Relaxed surfaces of Pt3Te4 (P-3m1)

Miller indices refer to the conventional cell with roughly a = 4.0 Å, c = 13.0 Å. A slab's termination, or an adsorbate's site, needn't be the most stable one. Unless it was free, the lattice is the bulk crystal's, which may come from another functional.

A (0001) slab (Pt3Te4), relaxed in r2SCAN+rVV10 with the first 3 atoms held:
7
Lattice="3.9643 0 0 -1.9822 3.4332 0 0 0 23.9945" pbc="T T F"
Pt 1.982 1.144 9.845
Te 0 0 11.085
Te 0 2.289 14.052
Te 0 0 7.127
Pt 0 2.289 8.365
Pt 0 0 15.459
Te 1.982 1.144 16.863
